Relaxed crystal structures

Mg2TiB6 (P6/mmm), relaxed in r2SCAN:
{"group": "P6/mmm", "cell": {"a": 3.048, "c": 20.599}, "sites": [["Ti", "2e", 0, 0, 0.0773], ["Mg", "2e", 0, 0, 0.2438], ["Mg", "2e", 0, 0, 0.4147], ["B", "2c", "1/3", "2/3", 0], ["B", "4h", "1/3", "2/3", 0.1553], ["B", "4h", "1/3", "2/3", 0.3288], ["B", "2d", "1/3", "2/3", 0.5]]}

LiTiAlB6 (P6mm), relaxed in r2SCAN:
{"group": "P6mm", "cell": {"a": 3.002, "c": 19.968}, "sites": [["B", "2b", "1/3", "2/3", 0], ["Ti", "1a", 0, 0, 0.0803], ["B", "2b", "1/3", "2/3", 0.1601], ["Li", "1a", 0, 0, 0.2459], ["B", "2b", "1/3", "2/3", 0.341], ["Al", "1a", 0, 0, 0.4187], ["B", "2b", "1/3", "2/3", 0.4968], ["Li", "1a", 0, 0, 0.5869], ["B", "2b", "1/3", "2/3", 0.6761], ["Al", "1a", 0, 0, 0.7516], ["B", "2b", "1/3", "2/3", 0.8362], ["Ti", "1a", 0, 0, 0.9198]]}

Mg3Ti2AlB12 (P6mm), relaxed in r2SCAN:
{"group": "P6mm", "cell": {"a": 3.035, "c": 20.322}, "sites": [["B", "2b", "1/3", "2/3", 0], ["Ti", "1a", 0, 0, 0.0781], ["B", "2b", "1/3", "2/3", 0.1603], ["Al", "1a", 0, 0, 0.2424], ["B", "2b", "1/3", "2/3", 0.3179], ["Mg", "1a", 0, 0, 0.4083], ["B", "2b", "1/3", "2/3", 0.493], ["Mg", "1a", 0, 0, 0.5798], ["B", "2b", "1/3", "2/3", 0.6665], ["Mg", "1a", 0, 0, 0.7524], ["B", "2b", "1/3", "2/3", 0.8424], ["Ti", "1a", 0, 0, 0.9217]]}

LiMg3Ti2B12 (P6mm), relaxed in r2SCAN:
{"group": "P6mm", "cell": {"a": 3.034, "c": 20.606}, "sites": [["B", "2b", "1/3", "2/3", 0], ["Ti", "1a", 0, 0, 0.0774], ["B", "2b", "1/3", "2/3", 0.1553], ["Mg", "1a", 0, 0, 0.245], ["B", "2b", "1/3", "2/3", 0.3292], ["Li", "1a", 0, 0, 0.4143], ["B", "2b", "1/3", "2/3", 0.4995], ["Mg", "1a", 0, 0, 0.5842], ["B", "2b", "1/3", "2/3", 0.671], ["Mg", "1a", 0, 0, 0.7562], ["B", "2b", "1/3", "2/3", 0.8445], ["Ti", "1a", 0, 0, 0.9226]]}

Mg3Ti2BeB12 (P6mm), relaxed in r2SCAN:
{"group": "P6mm", "cell": {"a": 3.027, "c": 19.982}, "sites": [["B", "2b", "1/3", "2/3", 0], ["Ti", "1a", 0, 0, 0.0801], ["B", "2b", "1/3", "2/3", 0.1614], ["Be", "1a", 0, 0, 0.2376], ["B", "2b", "1/3", "2/3", 0.3054], ["Mg", "1a", 0, 0, 0.3967], ["B", "2b", "1/3", "2/3", 0.4841], ["Mg", "1a", 0, 0, 0.5724], ["B", "2b", "1/3", "2/3", 0.6605], ["Mg", "1a", 0, 0, 0.7483], ["B", "2b", "1/3", "2/3", 0.8393], ["Ti", "1a", 0, 0, 0.92]]}

Mg2TiB6 (P6/mmm), relaxed in r2SCAN:
{"group": "P6/mmm", "cell": {"a": 3.05, "c": 30.816}, "sites": [["Ti", "1a", 0, 0, 0], ["Ti", "2e", 0, 0, 0.1038], ["Mg", "2e", 0, 0, 0.215], ["Mg", "2e", 0, 0, 0.3288], ["Mg", "2e", 0, 0, 0.4428], ["B", "4h", "1/3", "2/3", 0.0521], ["B", "4h", "1/3", "2/3", 0.1558], ["B", "4h", "1/3", "2/3", 0.2716], ["B", "4h", "1/3", "2/3", 0.3858], ["B", "2d", "1/3", "2/3", 0.5]]}

Mg2TiB6 (Pbam), relaxed in r2SCAN:
{"group": "Pbam", "cell": {"a": 9.02, "b": 11.18, "c": 3.448}, "sites": [["Mg", "4g", 0.8219, 0.0892, 0], ["Mg", "4g", 0.4458, 0.1266, 0], ["Ti", "4g", 0.1434, 0.1794, 0], ["B", "4h", 0.052, 0.0634, 0.5], ["B", "4h", 0.2582, 0.077, 0.5], ["B", "4h", 0.2971, 0.2393, 0.5], ["B", "4h", 0.1286, 0.3202, 0.5], ["B", "4h", 0.4785, 0.2892, 0.5], ["B", "4h", 0.0946, 0.4736, 0.5]]}
